Relaxed structures from a DFT study of these cases:
- a 2-atom Sn cluster on α-cristobalite SiO2(101) with 4.9 single silanols per nm²
- a single Sn adatom on α-cristobalite SiO2(101) with 4.9 single silanols per nm²
- a 3-atom Sn cluster on α-cristobalite SiO2(101) with 4.9 single silanols per nm²
- a 4-atom Sn cluster on α-cristobalite SiO2(101) with 4.9 single silanols per nm²
- a 5-atom Sn cluster on α-cristobalite SiO2(101) with 4.9 single silanols per nm²
- a 6-atom Sn cluster on α-cristobalite SiO2(101) with 4.9 single silanols per nm²

They can include metastable forms and reference structures, such as a clean host or a free molecule. Learned potentials proposed many of the starting structures, and made any amorphous part.

A slab (H16O64Si32Sn4), relaxed in r2SCAN+rVV10 with the first 40 atoms held:
116
Lattice="12.8567 0 0 -2.0524 12.6918 0 0 0 26.8" pbc="T T F"
H 7.08 2.814 2
H 3.353 5.987 2
H -0.375 9.16 2
H 8.755 12.333 2
H 1.73 0.184 2.474
H 10.859 3.357 2.474
H 7.132 6.53 2.474
H 3.405 9.703 2.474
O 5.86 1.102 3.332
O 2.133 4.275 3.332
O 11.262 7.448 3.332
O 7.535 10.621 3.332
Si 6.589 2.542 3.355
Si 2.862 5.715 3.355
Si -0.866 8.888 3.355
Si 8.264 12.061 3.355
Si 2.254 0.294 3.843
O 9.267 0.518 3.774
Si 11.383 3.467 3.843
O 5.539 3.691 3.774
Si 7.656 6.64 3.843
O 1.812 6.864 3.774
Si 3.929 9.813 3.843
O 10.941 10.037 3.774
O 0 2.816 3.898
O 9.129 5.989 3.898
O 5.402 9.162 3.898
O 1.675 12.335 3.898
Si 5.232 0.017 4.345
O 2.383 1.84 4.29
Si 1.505 3.19 4.345
O 11.512 5.013 4.29
Si 10.634 6.363 4.345
O 7.785 8.186 4.29
Si 6.907 9.536 4.345
O 4.058 11.359 4.29
O 7.806 2.578 4.414
O 4.078 5.75 4.414
O 0.351 8.923 4.414
O 9.48 12.096 4.414
Si 10.775 11.236 4.848
Si 9.107 1.719 4.851
O 10.408 2.676 4.866
Si 5.379 4.895 4.858
O 6.682 5.848 4.864
Si 1.647 8.065 4.851
O 2.954 9.017 4.867
O -0.774 12.188 4.866
O 5.249 0.627 5.844
O 1.534 3.822 5.83
O 10.661 7.008 5.822
O 6.96 10.172 5.824
O 8.928 1.14 6.35
O 1.422 7.496 6.346
O 10.53 10.646 6.327
O 5.199 4.357 6.374
O 0.133 2.119 7.25
O 9.249 5.309 7.232
O 5.508 8.481 7.206
Si 4.608 0.38 7.304
Si 0.888 3.55 7.281
Si 10.012 6.738 7.269
Si 6.304 9.891 7.263
O 1.752 11.668 7.291
O -0.147 4.738 7.635
O 8.976 7.921 7.631
O 5.27 11.09 7.595
O 3.622 1.602 7.668
Si 11.069 10.812 7.842
Si 9.439 1.339 7.875
Si 5.691 4.544 7.909
Si 1.936 7.67 7.87
O 3.418 7.053 8.017
O -0.324 10.146 7.962
O 10.908 0.719 8.101
O 7.166 3.933 8.126
O -1.627 12.37 8.235
O 9.539 2.898 8.271
O 5.791 6.101 8.349
Si 4.939 7.471 8.342
O 2.056 9.225 8.301
O 5.793 0.372 8.416
Si 12.461 1.062 8.369
O 2.054 3.581 8.403
Si 8.718 4.284 8.377
O 11.182 6.758 8.386
O 7.447 9.911 8.403
Si 1.181 10.585 8.356
Si 5.086 12.23 8.719
O 8.389 0.546 8.822
Si 3.383 2.746 8.793
Si -0.366 5.886 8.76
O 0.924 6.859 8.836
Si 8.768 9.05 8.779
O 10.041 10.048 8.828
O 4.655 3.743 8.855
O -0.184 1.71 9.846
O 8.94 4.968 9.838
O 5.043 8.28 9.76
O 1.282 11.302 9.806
H 0.704 1.636 10.218
O 3.036 2.093 10.239
H 9.836 4.906 10.198
O -0.738 5.211 10.194
O 8.472 8.363 10.216
H 5.014 10.49 10.155
O 4.901 11.457 10.169
H 8.828 7.483 10.376
H 5.655 7.974 10.438
H -0.246 4.434 10.473
H 3.645 1.45 10.621
H 1.404 10.751 10.595
Sn 3.698 12.1 12.185
Sn 2.856 9.338 12.533
Sn 5.37 10.347 13.706
Sn 4.534 7.704 14.049

A slab (H16O64Si32Sn4), relaxed in r2SCAN+rVV10 with the first 40 atoms held:
116
Lattice="12.8567 0 0 -2.0524 12.6918 0 0 0 26.8" pbc="T T F"
H 7.08 2.814 2
H 3.353 5.987 2
H -0.375 9.16 2
H 8.755 12.333 2
H 1.73 0.184 2.474
H 10.859 3.357 2.474
H 7.132 6.53 2.474
H 3.405 9.703 2.474
O 5.86 1.102 3.332
O 2.133 4.275 3.332
O 11.262 7.448 3.332
O 7.535 10.621 3.332
Si 6.589 2.542 3.355
Si 2.862 5.715 3.355
Si -0.866 8.888 3.355
Si 8.264 12.061 3.355
Si 2.254 0.294 3.843
O 9.267 0.518 3.774
Si 11.383 3.467 3.843
O 5.539 3.691 3.774
Si 7.656 6.64 3.843
O 1.812 6.864 3.774
Si 3.929 9.813 3.843
O 10.941 10.037 3.774
O 0 2.816 3.898
O 9.129 5.989 3.898
O 5.402 9.162 3.898
O 1.675 12.335 3.898
Si 5.232 0.017 4.345
O 2.383 1.84 4.29
Si 1.505 3.19 4.345
O 11.512 5.013 4.29
Si 10.634 6.363 4.345
O 7.785 8.186 4.29
Si 6.907 9.536 4.345
O 4.058 11.359 4.29
O 7.806 2.578 4.414
O 4.078 5.75 4.414
O 0.351 8.923 4.414
O 9.48 12.096 4.414
Si 9.101 1.717 4.852
O 10.409 2.669 4.866
Si 5.38 4.894 4.852
O 6.681 5.849 4.866
Si 1.647 8.066 4.853
O 2.955 9.015 4.867
Si 10.78 11.238 4.851
O -0.774 12.195 4.865
O 5.292 0.66 5.82
O 1.521 3.793 5.85
O 10.645 7.016 5.816
O 6.952 10.16 5.832
O 8.87 1.139 6.341
O 10.592 10.663 6.346
O 5.194 4.332 6.356
O 1.42 7.512 6.354
O 1.819 11.625 7.191
Si 4.636 0.358 7.253
O 0.069 2.163 7.312
Si 0.895 3.554 7.32
O 9.293 5.291 7.252
Si 10.019 6.74 7.274
O 5.529 8.483 7.261
Si 6.322 9.896 7.291
O 3.583 1.541 7.587
O 8.969 7.907 7.65
O 5.291 11.094 7.626
O -0.079 4.779 7.697
Si 9.392 1.306 7.864
Si 5.709 4.516 7.881
Si 1.96 7.686 7.87
Si 11.093 10.855 7.873
O 10.855 0.637 8.012
O 3.425 7.029 8.001
O 7.185 3.909 8.084
O -0.279 10.251 8.07
O 9.545 2.862 8.269
O 5.785 6.065 8.329
O 2.1 9.241 8.298
Si 1.261 10.621 8.342
O -1.656 12.415 8.286
O 5.78 0.384 8.392
Si 12.369 1.073 8.37
O 2.082 3.507 8.429
Si 8.734 4.256 8.375
O 11.216 6.794 8.353
Si 4.946 7.447 8.357
O 7.48 9.904 8.415
Si 3.427 2.674 8.725
O 8.363 0.534 8.847
O 4.679 3.683 8.819
Si -0.348 5.942 8.795
Si 8.809 9.05 8.797
O 10.068 10.065 8.829
Si 5.049 12.216 8.768
O 0.95 6.911 8.871
O 12.518 1.777 9.826
O 8.895 4.929 9.845
O 5.098 8.213 9.786
O 1.436 11.382 9.782
H 3.212 0.91 10.093
O 3.341 1.87 10.169
H 9.79 4.991 10.205
O -0.775 5.34 10.238
H 2.304 11.297 10.2
O 4.705 11.502 10.188
H 8.345 7.505 10.346
O 8.694 8.398 10.269
H 5.082 10.627 10.337
H 12.315 1.271 10.616
H 4.91 7.683 10.577
H -0.136 4.854 10.777
Sn 4.491 5.226 11.932
Sn 2.226 6.909 12.065
Sn 4.101 2.433 12.453
Sn 1.861 4.209 12.68

A slab (H16O64Si32Sn4), relaxed in r2SCAN+rVV10 with the first 40 atoms held:
116
Lattice="12.8567 0 0 -2.0524 12.6918 0 0 0 26.8" pbc="T T F"
H 7.08 2.814 2
H 3.353 5.987 2
H -0.375 9.16 2
H 8.755 12.333 2
H 1.73 0.184 2.474
H 10.859 3.357 2.474
H 7.132 6.53 2.474
H 3.405 9.703 2.474
O 5.86 1.102 3.332
O 2.133 4.275 3.332
O 11.262 7.448 3.332
O 7.535 10.621 3.332
Si 6.589 2.542 3.355
Si 2.862 5.715 3.355
Si -0.866 8.888 3.355
Si 8.264 12.061 3.355
Si 2.254 0.294 3.843
O 9.267 0.518 3.774
Si 11.383 3.467 3.843
O 5.539 3.691 3.774
Si 7.656 6.64 3.843
O 1.812 6.864 3.774
Si 3.929 9.813 3.843
O 10.941 10.037 3.774
O 0 2.816 3.898
O 9.129 5.989 3.898
O 5.402 9.162 3.898
O 1.675 12.335 3.898
Si 5.232 0.017 4.345
O 2.383 1.84 4.29
Si 1.505 3.19 4.345
O 11.512 5.013 4.29
Si 10.634 6.363 4.345
O 7.785 8.186 4.29
Si 6.907 9.536 4.345
O 4.058 11.359 4.29
O 7.806 2.578 4.414
O 4.078 5.75 4.414
O 0.351 8.923 4.414
O 9.48 12.096 4.414
Si 5.378 4.893 4.85
Si 9.102 1.72 4.852
O 10.41 2.669 4.866
O 6.681 5.85 4.865
Si 1.647 8.063 4.851
O 2.953 9.015 4.866
Si 10.781 11.24 4.85
O -0.773 12.193 4.866
O 5.233 0.646 5.834
O 1.55 3.814 5.832
O 10.69 7.013 5.817
O 6.934 10.145 5.843
O 5.196 4.323 6.347
O 1.419 7.472 6.336
O 8.873 1.164 6.351
O 10.587 10.672 6.35
O 9.295 5.263 7.181
Si 10.039 6.699 7.25
Si 4.622 0.395 7.307
O 0.15 2.119 7.258
Si 0.923 3.542 7.291
O 5.465 8.513 7.288
Si 6.293 9.902 7.302
O 1.825 11.647 7.311
O -0.119 4.731 7.63
O 8.97 7.863 7.596
O 3.592 1.577 7.69
O 5.317 11.127 7.666
Si 9.418 1.33 7.867
Si 5.707 4.52 7.87
Si 1.941 7.639 7.858
Si 11.099 10.84 7.877
O 10.886 0.673 7.978
O 3.408 6.979 8.01
O 7.188 3.913 8.067
O -0.285 10.22 8.07
Si 12.404 1.084 8.345
O 9.562 2.885 8.297
Si 8.732 4.268 8.338
O 5.816 6.083 8.279
O 2.088 9.196 8.257
O -1.67 12.39 8.326
O 5.819 0.431 8.392
O 2.077 3.561 8.419
O 11.188 6.731 8.384
Si 4.922 7.426 8.354
O 7.47 9.855 8.419
Si 1.256 10.575 8.39
Si 8.807 9.007 8.722
Si 3.418 2.735 8.822
O 4.681 3.743 8.832
Si -0.354 5.864 8.763
O 0.917 6.861 8.841
O 10.063 10.007 8.806
Si 5.073 12.268 8.793
O 8.411 0.555 8.861
O 12.544 1.854 9.776
O 8.91 5.032 9.775
O 5.073 8.144 9.808
O 1.361 11.18 9.894
H 8.564 7.264 10.118
H 9.793 4.983 10.167
O -0.712 5.161 10.186
O 8.657 8.229 10.171
H 2.241 11.366 10.247
O 4.713 11.603 10.23
O 3.336 2.152 10.32
H -0.318 4.297 10.355
H 5.264 10.881 10.548
H 12.27 1.337 10.553
H 2.653 1.519 10.569
H 4.91 7.624 10.598
Sn 9.237 11.717 11.801
Sn -0.859 12.109 12.192
Sn 8.172 9.154 12.435
Sn 10.978 9.606 12.866

A slab (H16O64Si32Sn4), relaxed in r2SCAN+rVV10 with the first 40 atoms held:
116
Lattice="12.8567 0 0 -2.0524 12.6918 0 0 0 26.8" pbc="T T F"
H 7.08 2.814 2
H 3.353 5.987 2
H -0.375 9.16 2
H 8.755 12.333 2
H 1.73 0.184 2.474
H 10.859 3.357 2.474
H 7.132 6.53 2.474
H 3.405 9.703 2.474
O 5.86 1.102 3.332
O 2.133 4.275 3.332
O 11.262 7.448 3.332
O 7.535 10.621 3.332
Si 6.589 2.542 3.355
Si 2.862 5.715 3.355
Si -0.866 8.888 3.355
Si 8.264 12.061 3.355
Si 2.254 0.294 3.843
O 9.267 0.518 3.774
Si 11.383 3.467 3.843
O 5.539 3.691 3.774
Si 7.656 6.64 3.843
O 1.812 6.864 3.774
Si 3.929 9.813 3.843
O 10.941 10.037 3.774
O 0 2.816 3.898
O 9.129 5.989 3.898
O 5.402 9.162 3.898
O 1.675 12.335 3.898
Si 5.232 0.017 4.345
O 2.383 1.84 4.29
Si 1.505 3.19 4.345
O 11.512 5.013 4.29
Si 10.634 6.363 4.345
O 7.785 8.186 4.29
Si 6.907 9.536 4.345
O 4.058 11.359 4.29
O 7.806 2.578 4.414
O 4.078 5.75 4.414
O 0.351 8.923 4.414
O 9.48 12.096 4.414
Si 10.776 11.237 4.847
Si 9.107 1.719 4.854
O 10.409 2.675 4.866
Si 5.377 4.894 4.859
O 6.682 5.846 4.866
Si 1.646 8.065 4.852
O 2.955 9.016 4.867
O -0.773 12.189 4.866
O 5.264 0.623 5.845
O 1.538 3.827 5.827
O 10.652 7.006 5.824
O 6.976 10.161 5.827
O 1.409 7.504 6.348
O 10.535 10.653 6.329
O 8.923 1.151 6.358
O 5.181 4.362 6.375
O 0.122 2.122 7.229
O 9.246 5.302 7.236
O 5.521 8.466 7.21
Si 4.618 0.359 7.3
Si 0.884 3.55 7.272
Si 10.006 6.735 7.273
Si 6.324 9.873 7.265
O 1.764 11.646 7.267
O -0.15 4.736 7.628
O 8.97 7.916 7.641
O 5.285 11.078 7.574
O 3.624 1.575 7.662
Si 11.065 10.83 7.845
Si 9.424 1.343 7.888
Si 5.664 4.54 7.914
Si 1.916 7.666 7.876
O 3.397 7.038 8.013
O -0.329 10.162 7.977
O 10.898 0.734 8.113
O 7.143 3.934 8.114
O -1.63 12.39 8.237
O 9.508 2.899 8.303
Si 4.914 7.473 8.338
O 2.039 9.217 8.325
O 5.79 0.332 8.428
Si 12.453 1.079 8.363
O 2.049 3.565 8.395
Si 8.691 4.29 8.381
O 5.751 6.093 8.373
O 11.181 6.752 8.382
O 7.45 9.885 8.417
Si 1.181 10.59 8.352
Si 5.092 12.197 8.716
O 8.381 0.528 8.829
Si 3.371 2.719 8.782
Si -0.377 5.873 8.762
O 0.911 6.85 8.844
Si 8.791 9.045 8.799
O 10.034 10.078 8.828
O 4.638 3.72 8.857
O 5.059 8.349 9.711
O -0.18 1.75 9.829
O 8.868 4.997 9.837
O 1.302 11.348 9.784
H 5.052 10.397 10.05
O 4.926 11.362 10.138
H 0.714 1.687 10.19
O 3.011 2.041 10.216
H 9.763 5.014 10.201
O -0.745 5.178 10.186
H 8.45 7.434 10.307
O 8.658 8.372 10.259
H -0.34 4.33 10.393
H 3.507 1.26 10.485
H 4.785 8 10.574
H 1.374 10.807 10.588
Sn 3.885 11.796 12.259
Sn 2.643 9.155 12.381
Sn 5.368 9.61 13.416
Sn 4.119 7.1 13.553

A slab (H16O64Si32Sn4), relaxed in r2SCAN+rVV10 with the first 40 atoms held:
116
Lattice="12.8567 0 0 -2.0524 12.6918 0 0 0 26.8" pbc="T T F"
H 7.08 2.814 2
H 3.353 5.987 2
H -0.375 9.16 2
H 8.755 12.333 2
H 1.73 0.184 2.474
H 10.859 3.357 2.474
H 7.132 6.53 2.474
H 3.405 9.703 2.474
O 5.86 1.102 3.332
O 2.133 4.275 3.332
O 11.262 7.448 3.332
O 7.535 10.621 3.332
Si 6.589 2.542 3.355
Si 2.862 5.715 3.355
Si -0.866 8.888 3.355
Si 8.264 12.061 3.355
Si 2.254 0.294 3.843
O 9.267 0.518 3.774
Si 11.383 3.467 3.843
O 5.539 3.691 3.774
Si 7.656 6.64 3.843
O 1.812 6.864 3.774
Si 3.929 9.813 3.843
O 10.941 10.037 3.774
O 0 2.816 3.898
O 9.129 5.989 3.898
O 5.402 9.162 3.898
O 1.675 12.335 3.898
Si 5.232 0.017 4.345
O 2.383 1.84 4.29
Si 1.505 3.19 4.345
O 11.512 5.013 4.29
Si 10.634 6.363 4.345
O 7.785 8.186 4.29
Si 6.907 9.536 4.345
O 4.058 11.359 4.29
O 7.806 2.578 4.414
O 4.078 5.75 4.414
O 0.351 8.923 4.414
O 9.48 12.096 4.414
Si 9.105 1.719 4.849
O 10.407 2.675 4.865
Si 5.378 4.89 4.851
O 6.677 5.851 4.866
Si 1.653 8.068 4.85
O 2.955 9.023 4.865
Si 10.778 11.237 4.852
O -0.775 12.192 4.865
O 5.266 0.655 5.824
O 1.503 3.824 5.833
O 10.653 7.008 5.823
O 6.911 10.187 5.823
O 8.912 1.133 6.34
O 5.192 4.294 6.341
O 10.577 10.647 6.343
O 1.486 7.5 6.354
O 9.181 5.361 7.241
O 1.725 11.716 7.248
Si 4.587 0.426 7.264
O 0.085 2.192 7.317
Si 0.865 3.61 7.301
Si 9.979 6.768 7.265
O 5.475 8.548 7.272
Si 6.258 9.972 7.278
O 3.581 1.648 7.575
O 8.968 7.984 7.598
O 5.25 11.178 7.637
O -0.132 4.831 7.653
Si 9.422 1.36 7.861
Si 5.688 4.506 7.869
Si 1.954 7.733 7.885
Si 11.078 10.86 7.869
O 10.877 0.71 8.088
O 7.157 3.894 8.114
O -0.308 10.231 8.083
O 9.562 2.93 8.207
O 5.808 6.085 8.199
O 3.419 7.101 8.162
O -1.643 12.426 8.225
Si 4.975 7.451 8.35
O 2.099 9.299 8.255
O 5.737 0.442 8.401
Si 12.413 1.098 8.398
O 2.052 3.63 8.404
Si 8.702 4.286 8.363
O 11.131 6.777 8.396
O 7.433 9.985 8.39
Si 1.222 10.652 8.367
Si 3.365 2.751 8.744
Si 8.747 9.111 8.741
O 8.359 0.621 8.831
O 4.641 3.745 8.837
Si -0.375 5.974 8.783
O 0.884 6.99 8.833
O 10.034 10.085 8.837
Si 5.031 12.322 8.772
O 8.912 4.932 9.841
O 1.402 11.336 9.835
O 12.541 1.676 9.903
O 5.235 8.069 9.855
H 6.163 8.101 10.145
O 3.061 1.997 10.156
H 9.784 4.822 10.24
O -0.686 5.342 10.241
O 8.35 8.408 10.159
O 4.722 11.677 10.228
H 3.384 1.093 10.258
H 0.569 1.817 10.26
H 8.836 7.626 10.437
H 2.168 11.062 10.354
H 5.434 11.279 10.733
H 0.069 5.144 10.816
Sn 2.653 5.598 11.856
Sn 3.737 8.246 11.93
Sn 4.21 3.526 12.942
Sn 5.264 6.118 13.058

A slab (H16O64Si32Sn4), relaxed in PBEsol with the first 40 atoms held:
116
Lattice="12.8567 0 0 -2.0524 12.6918 0 0 0 26.8" pbc="T T F"
H 7.08 2.814 2
H 3.353 5.987 2
H -0.375 9.16 2
H 8.755 12.333 2
H 1.73 0.184 2.474
H 10.859 3.357 2.474
H 7.132 6.53 2.474
H 3.405 9.703 2.474
O 5.86 1.102 3.332
O 2.133 4.275 3.332
O 11.262 7.448 3.332
O 7.535 10.621 3.332
Si 6.589 2.542 3.355
Si 2.862 5.715 3.355
Si -0.866 8.888 3.355
Si 8.264 12.061 3.355
Si 2.254 0.294 3.843
O 9.267 0.518 3.774
Si 11.383 3.467 3.843
O 5.539 3.691 3.774
Si 7.656 6.64 3.843
O 1.812 6.864 3.774
Si 3.929 9.813 3.843
O 10.941 10.037 3.774
O 0 2.816 3.898
O 9.129 5.989 3.898
O 5.402 9.162 3.898
O 1.675 12.335 3.898
Si 5.232 0.017 4.345
O 2.383 1.84 4.29
Si 1.505 3.19 4.345
O 11.512 5.013 4.29
Si 10.634 6.363 4.345
O 7.785 8.186 4.29
Si 6.907 9.536 4.345
O 4.058 11.359 4.29
O 7.806 2.578 4.414
O 4.078 5.75 4.414
O 0.351 8.923 4.414
O 9.48 12.096 4.414
Si 9.102 1.716 4.866
O 10.415 2.668 4.882
Si 5.384 4.894 4.868
O 6.688 5.852 4.881
Si 1.648 8.066 4.865
O 2.963 9.013 4.882
Si 10.784 11.238 4.864
O -0.769 12.199 4.879
O 5.3 0.668 5.823
O 10.647 7.021 5.82
O 6.956 10.138 5.849
O 1.511 3.778 5.868
O 8.855 1.15 6.367
O 5.212 4.354 6.392
O 1.402 7.528 6.379
O 10.615 10.672 6.375
O 1.817 11.621 7.185
Si 4.634 0.361 7.256
O 9.298 5.28 7.263
Si 10.015 6.74 7.28
O 5.519 8.48 7.324
Si 6.33 9.888 7.319
O 0.031 2.177 7.363
Si 0.893 3.551 7.353
O 3.575 1.544 7.592
O 5.295 11.1 7.626
O -0.065 4.799 7.734
O 8.954 7.906 7.651
Si 9.37 1.307 7.903
Si 5.704 4.533 7.936
Si 1.943 7.705 7.902
Si 11.092 10.87 7.919
O 10.831 0.622 8.046
O 3.403 7.021 8.021
O 7.188 3.944 8.175
O -0.272 10.283 8.163
O 9.537 2.861 8.329
O 2.109 9.26 8.344
O -1.669 12.431 8.349
O 5.777 0.398 8.403
Si 12.338 1.084 8.43
Si 8.752 4.278 8.432
O 5.762 6.077 8.423
O 11.213 6.819 8.363
Si 4.912 7.46 8.429
Si 1.281 10.653 8.387
O 2.078 3.495 8.473
O 7.482 9.911 8.458
Si 3.426 2.654 8.762
Si -0.358 5.96 8.834
Si 8.808 9.032 8.827
Si 5.034 12.203 8.787
O 8.347 0.528 8.902
O 4.676 3.674 8.864
O 0.937 6.944 8.931
O 10.068 10.056 8.865
O 1.533 11.447 9.809
O 12.461 1.787 9.894
O 8.986 4.98 9.888
O 5.004 8.237 9.865
H 3.335 0.835 10.099
H 2.456 11.376 10.143
O 3.341 1.818 10.197
H 9.917 5.015 10.199
O 4.632 11.453 10.186
O -0.837 5.375 10.276
H 8.548 7.384 10.323
O 8.674 8.349 10.29
H 4.948 10.531 10.282
H 12.296 1.25 10.683
H 4.79 7.683 10.652
H -0.183 4.996 10.908
Sn 4.322 5.26 12.011
Sn 2.057 6.943 12.127
Sn 3.924 2.456 12.5
Sn 1.677 4.22 12.646

A slab (H16O64Si32Sn4), relaxed in rev-vdW-DF2 with the first 40 atoms held:
116
Lattice="12.8567 0 0 -2.0524 12.6918 0 0 0 26.8" pbc="T T F"
H 7.08 2.814 2
H 3.353 5.987 2
H -0.375 9.16 2
H 8.755 12.333 2
H 1.73 0.184 2.474
H 10.859 3.357 2.474
H 7.132 6.53 2.474
H 3.405 9.703 2.474
O 5.86 1.102 3.332
O 2.133 4.275 3.332
O 11.262 7.448 3.332
O 7.535 10.621 3.332
Si 6.589 2.542 3.355
Si 2.862 5.715 3.355
Si -0.866 8.888 3.355
Si 8.264 12.061 3.355
Si 2.254 0.294 3.843
O 9.267 0.518 3.774
Si 11.383 3.467 3.843
O 5.539 3.691 3.774
Si 7.656 6.64 3.843
O 1.812 6.864 3.774
Si 3.929 9.813 3.843
O 10.941 10.037 3.774
O 0 2.816 3.898
O 9.129 5.989 3.898
O 5.402 9.162 3.898
O 1.675 12.335 3.898
Si 5.232 0.017 4.345
O 2.383 1.84 4.29
Si 1.505 3.19 4.345
O 11.512 5.013 4.29
Si 10.634 6.363 4.345
O 7.785 8.186 4.29
Si 6.907 9.536 4.345
O 4.058 11.359 4.29
O 7.806 2.578 4.414
O 4.078 5.75 4.414
O 0.351 8.923 4.414
O 9.48 12.096 4.414
Si 9.102 1.714 4.871
O 10.416 2.669 4.892
Si 5.381 4.89 4.871
O 6.689 5.849 4.892
Si 1.648 8.063 4.871
O 2.963 9.015 4.892
Si 10.781 11.235 4.87
O -0.766 12.196 4.891
O 5.295 0.667 5.829
O 10.645 7.021 5.827
O 6.955 10.161 5.845
O 1.52 3.798 5.862
O 8.857 1.127 6.368
O 5.186 4.322 6.384
O 1.407 7.502 6.38
O 10.585 10.654 6.374
O 1.827 11.607 7.211
Si 4.633 0.359 7.269
O 0.07 2.146 7.332
Si 0.888 3.553 7.339
O 9.301 5.272 7.277
Si 10.015 6.738 7.292
O 5.533 8.465 7.288
Si 6.32 9.893 7.311
O 3.56 1.538 7.598
O 5.269 11.089 7.64
O -0.107 4.776 7.716
O 8.944 7.9 7.667
Si 9.399 1.282 7.898
Si 5.715 4.495 7.918
Si 1.966 7.664 7.903
Si 11.102 10.836 7.909
O 10.864 0.591 8.03
O 3.433 6.982 8.017
O 7.194 3.866 8.112
O -0.267 10.21 8.098
O 9.577 2.842 8.317
O 2.134 9.224 8.344
O -1.623 12.401 8.338
O 5.778 0.406 8.422
Si 12.376 1.056 8.408
Si 8.746 4.237 8.417
O 5.816 6.049 8.382
O 11.213 6.819 8.384
Si 4.951 7.428 8.398
Si 1.276 10.604 8.381
O 2.073 3.525 8.466
O 7.474 9.919 8.454
Si 3.413 2.662 8.763
Si -0.361 5.937 8.835
Si 8.799 9.039 8.837
Si 5.036 12.206 8.804
O 8.371 0.513 8.901
O 4.681 3.666 8.872
O 0.957 6.895 8.925
O 10.073 10.049 8.88
O 5.075 8.202 9.838
O 1.445 11.378 9.829
O 12.503 1.774 9.872
O 8.898 4.919 9.897
H 3.208 0.867 10.122
O 3.306 1.841 10.207
H 2.33 11.299 10.239
O 4.664 11.476 10.223
H 9.806 4.978 10.256
O -0.812 5.331 10.282
O 8.672 8.374 10.314
H 8.35 7.461 10.376
H 5.021 10.578 10.355
H 4.886 7.657 10.634
H 12.315 1.253 10.668
H -0.168 4.845 10.837
Sn 4.483 5.23 12.068
Sn 2.197 6.937 12.208
Sn 4.07 2.403 12.542
Sn 1.808 4.197 12.767

A slab (H16O64Si32Sn4), relaxed in PBEsol with the first 40 atoms held:
116
Lattice="12.8567 0 0 -2.0524 12.6918 0 0 0 26.8" pbc="T T F"
H 7.08 2.814 2
H 3.353 5.987 2
H -0.375 9.16 2
H 8.755 12.333 2
H 1.73 0.184 2.474
H 10.859 3.357 2.474
H 7.132 6.53 2.474
H 3.405 9.703 2.474
O 5.86 1.102 3.332
O 2.133 4.275 3.332
O 11.262 7.448 3.332
O 7.535 10.621 3.332
Si 6.589 2.542 3.355
Si 2.862 5.715 3.355
Si -0.866 8.888 3.355
Si 8.264 12.061 3.355
Si 2.254 0.294 3.843
O 9.267 0.518 3.774
Si 11.383 3.467 3.843
O 5.539 3.691 3.774
Si 7.656 6.64 3.843
O 1.812 6.864 3.774
Si 3.929 9.813 3.843
O 10.941 10.037 3.774
O 0 2.816 3.898
O 9.129 5.989 3.898
O 5.402 9.162 3.898
O 1.675 12.335 3.898
Si 5.232 0.017 4.345
O 2.383 1.84 4.29
Si 1.505 3.19 4.345
O 11.512 5.013 4.29
Si 10.634 6.363 4.345
O 7.785 8.186 4.29
Si 6.907 9.536 4.345
O 4.058 11.359 4.29
O 7.806 2.578 4.414
O 4.078 5.75 4.414
O 0.351 8.923 4.414
O 9.48 12.096 4.414
Si 9.11 1.719 4.869
O 10.415 2.676 4.881
Si 5.38 4.895 4.877
O 6.69 5.846 4.88
Si 1.647 8.064 4.867
O 2.961 9.015 4.883
Si 10.778 11.237 4.861
O -0.767 12.189 4.88
O 1.541 3.831 5.831
O 10.657 7.001 5.832
O 6.98 10.141 5.843
O 5.264 0.607 5.86
O 8.931 1.166 6.388
O 5.186 4.395 6.416
O 1.398 7.52 6.376
O 10.531 10.676 6.358
O 0.114 2.112 7.231
O 9.22 5.301 7.247
O 5.488 8.464 7.248
Si 4.617 0.348 7.323
Si 0.874 3.548 7.275
Si 9.992 6.734 7.281
Si 6.316 9.865 7.286
O 1.743 11.64 7.31
O -0.175 4.734 7.616
O 8.958 7.93 7.629
O 5.283 11.089 7.569
O 3.625 1.581 7.664
Si 9.408 1.361 7.935
Si 1.878 7.672 7.922
Si 11.041 10.848 7.891
Si 5.636 4.571 7.977
O -0.353 10.173 8.04
O 3.361 7.041 8.072
O 10.889 0.766 8.195
O 7.121 3.975 8.212
O -1.648 12.406 8.313
Si 12.452 1.113 8.417
O 9.478 2.917 8.371
O 2.037 3.583 8.406
Si 8.68 4.326 8.44
O 11.159 6.758 8.407
Si 4.873 7.505 8.409
O 2.005 9.218 8.405
Si 1.159 10.606 8.426
O 5.784 0.327 8.464
O 5.711 6.118 8.479
O 7.43 9.877 8.459
Si 5.087 12.179 8.746
Si 3.348 2.71 8.8
Si -0.41 5.848 8.779
Si 8.776 9.027 8.825
O 8.372 0.525 8.875
O 4.611 3.722 8.91
O 0.877 6.833 8.888
O 10.006 10.085 8.869
O 4.995 8.428 9.766
O -0.14 1.835 9.863
O 8.922 5.064 9.882
O 1.287 11.374 9.861
H 5.003 10.319 10.027
H 0.794 1.805 10.166
O 2.943 1.994 10.216
O -0.804 5.107 10.184
H 9.854 5.066 10.189
O 4.933 11.306 10.152
H -0.488 4.189 10.295
H 8.547 7.34 10.273
O 8.645 8.31 10.271
H 3.337 1.119 10.393
H 4.71 8.103 10.655
H 1.457 10.823 10.664
Sn 3.952 11.769 12.285
Sn 2.611 9.177 12.405
Sn 5.342 9.533 13.452
Sn 4.001 7.068 13.585
